Relaxed structures: Pb(111) on Ti2N(111) (anti-rutile structure)

The metal film is strained to fit the substrate, and the learned potential PET-MAD placed it. DFT then relaxed the substrate's upper half and the film's two nearest planes, with the rest of the film rigid.

The strained film alone (48 Pb atoms), relaxed in r2SCAN+rVV10:
48
Lattice="-4.199 5.5568 0 -14.7076 -11.1137 0 0 0 29.5702" pbc="T T F"
Pb -9.053 -5.495 15.249
Pb -13.936 -9.19 15.278
Pb -16.037 -6.414 15.32
Pb -12.551 -5.921 15.267
Pb -14.645 -3.155 15.299
Pb -11.153 -2.717 15.331
Pb -7.682 -2.28 15.264
Pb -4.143 -1.77 15.304
Pb -9.751 0.574 15.336
Pb -6.227 0.998 15.284
Pb -2.753 1.465 15.311
Pb -4.852 4.274 15.284
Pb -15.825 -8.388 18.004
Pb -12.303 -7.949 18.011
Pb -17.92 -5.613 18.021
Pb -14.377 -5.151 18.027
Pb -10.889 -4.718 18.016
Pb -7.385 -4.211 17.989
Pb -12.981 -1.897 17.992
Pb -9.52 -1.438 18.026
Pb -6.026 -0.98 18.001
Pb -2.508 -0.516 18.03
Pb -8.104 1.818 18.035
Pb -4.602 2.268 18.005
Pb -14.115 -7.117 20.958
Pb -10.614 -6.654 20.958
Pb -16.214 -4.338 20.958
Pb -12.713 -3.875 20.958
Pb -9.212 -3.412 20.958
Pb -5.711 -2.949 20.958
Pb -11.311 -0.634 20.958
Pb -7.811 -0.171 20.958
Pb -4.309 0.292 20.958
Pb -0.808 0.755 20.958
Pb -6.409 3.071 20.958
Pb -2.908 3.534 20.958
Pb -13.882 -9.123 23.818
Pb -15.981 -6.345 23.818
Pb -12.48 -5.882 23.818
Pb -8.979 -5.419 23.818
Pb -14.58 -3.103 23.818
Pb -11.079 -2.64 23.818
Pb -7.578 -2.177 23.818
Pb -4.077 -1.714 23.818
Pb -9.677 0.601 23.818
Pb -6.176 1.064 23.818
Pb -2.675 1.527 23.818
Pb -4.775 4.306 23.818

The substrate's slab alone (32 N and 64 Ti atoms), relaxed in r2SCAN+rVV10:
96
Lattice="-4.199 5.5568 0 -14.7076 -11.1137 0 0 0 29.5702" pbc="T T F"
N -13.383 -10.111 5.5
N -11.805 -4.554 5.5
N -6.029 -4.554 5.5
N -4.451 1.003 5.5
Ti -15.956 -3.347 5.557
Ti -10.179 -3.347 5.557
Ti -8.602 2.21 5.557
Ti -2.825 2.21 5.557
Ti -14.611 -8.5 5.78
Ti -16.391 -6.19 5.756
Ti -10.615 -6.19 5.756
Ti -13.034 -2.943 5.78
Ti -7.257 -2.943 5.78
Ti -9.037 -0.633 5.756
Ti -3.261 -0.633 5.756
Ti -5.68 2.614 5.78
Ti -13.442 -5.766 5.913
Ti -7.666 -5.766 5.913
Ti -6.088 -0.209 5.913
Ti -0.312 -0.209 5.913
N -16.284 -7.935 6.795
N -10.508 -7.935 6.795
N -8.931 -2.378 6.795
N -3.154 -2.378 6.795
Ti -13.322 -10.065 7.736
Ti -11.745 -4.508 7.736
Ti -5.968 -4.508 7.736
Ti -4.391 1.049 7.736
Ti -12.159 -7.396 7.915
N -13.413 -5.763 7.95
N -7.636 -5.763 7.95
Ti -14.635 -4.095 7.94
Ti -8.859 -4.095 7.94
Ti -10.582 -1.84 7.915
Ti -4.805 -1.84 7.915
N -6.059 -0.206 7.95
N -0.282 -0.206 7.95
Ti -7.281 1.461 7.94
Ti -1.505 1.461 7.94
Ti -3.228 3.717 7.915
Ti -15.063 -6.981 8.15
Ti -9.287 -6.981 8.15
Ti -7.709 -1.424 8.15
Ti -1.933 -1.424 8.15
N -12.086 -9.133 9.091
N -10.509 -3.576 9.091
N -4.732 -3.576 9.091
N -3.155 1.981 9.091
Ti -13.286 -5.765 10.008
Ti -11.709 -0.208 10.008
Ti -5.932 -0.208 10.008
Ti -4.355 5.349 10.008
Ti -13.79 -8.626 10.158
N -14.966 -6.94 10.229
N -9.19 -6.94 10.229
Ti -12.213 -3.069 10.158
Ti -6.436 -3.069 10.158
N -7.613 -1.383 10.229
N -1.836 -1.383 10.229
Ti -4.859 2.488 10.158
Ti -16.172 -5.244 10.333
Ti -10.396 -5.244 10.333
Ti -8.819 0.312 10.333
Ti -3.042 0.313 10.333
Ti -16.687 -8.098 10.402
Ti -10.911 -8.098 10.402
Ti -9.333 -2.542 10.402
Ti -3.557 -2.542 10.402
N -13.792 -10.242 11.377
N -12.214 -4.685 11.377
N -6.438 -4.685 11.377
N -4.86 0.872 11.377
Ti -15.606 -9.826 12.313
Ti -14.895 -7.018 12.278
Ti -14.028 -4.269 12.313
Ti -8.252 -4.269 12.313
Ti -13.318 -1.461 12.278
Ti -7.542 -1.461 12.278
Ti -6.675 1.288 12.313
Ti -5.964 4.096 12.278
Ti -17.594 -6.332 12.496
Ti -11.817 -6.332 12.496
Ti -10.24 -0.776 12.496
Ti -4.463 -0.776 12.496
Ti -12.544 -9.166 12.594
N -16.607 -8.084 12.612
N -10.831 -8.084 12.612
Ti -10.966 -3.609 12.594
Ti -5.19 -3.609 12.594
N -9.253 -2.527 12.611
N -3.477 -2.527 12.612
Ti -3.613 1.948 12.594
N -15.763 -5.318 12.672
N -9.987 -5.318 12.672
N -8.409 0.239 12.672
N -2.633 0.239 12.672

The strained film alone (48 Pb atoms), relaxed in r2SCAN+rVV10:
48
Lattice="-4.199 5.5568 0 -14.7076 -11.1137 0 0 0 29.5702" pbc="T T F"
Pb -13.503 -8.715 14.985
Pb -15.602 -5.936 14.985
Pb -12.101 -5.473 14.985
Pb -8.6 -5.01 14.985
Pb -14.2 -2.695 14.985
Pb -10.7 -2.232 14.985
Pb -7.199 -1.769 14.985
Pb -3.697 -1.306 14.985
Pb -9.298 1.01 14.985
Pb -5.797 1.473 14.985
Pb -2.296 1.936 14.985
Pb -4.396 4.714 14.985
Pb -15.374 -7.947 17.706
Pb -11.873 -7.484 17.706
Pb -17.473 -5.169 17.706
Pb -13.972 -4.706 17.706
Pb -10.471 -4.243 17.706
Pb -6.97 -3.78 17.706
Pb -12.571 -1.464 17.706
Pb -9.07 -1.001 17.706
Pb -5.569 -0.538 17.706
Pb -2.068 -0.075 17.706
Pb -7.668 2.24 17.706
Pb -4.167 2.703 17.706
Pb -15.138 -9.949 20.656
Pb -17.237 -7.171 20.656
Pb -13.736 -6.708 20.656
Pb -10.235 -6.245 20.656
Pb -15.836 -3.929 20.656
Pb -12.335 -3.466 20.656
Pb -8.834 -3.003 20.656
Pb -5.333 -2.54 20.656
Pb -10.933 -0.225 20.656
Pb -7.432 0.238 20.656
Pb -3.931 0.702 20.656
Pb -6.03 3.48 20.656
Pb -13.503 -8.714 23.516
Pb -15.603 -5.936 23.516
Pb -12.102 -5.473 23.516
Pb -8.601 -5.01 23.516
Pb -14.201 -2.694 23.516
Pb -10.7 -2.231 23.516
Pb -7.199 -1.768 23.516
Pb -3.698 -1.305 23.516
Pb -9.299 1.01 23.516
Pb -5.798 1.473 23.516
Pb -2.297 1.936 23.516
Pb -4.396 4.715 23.516
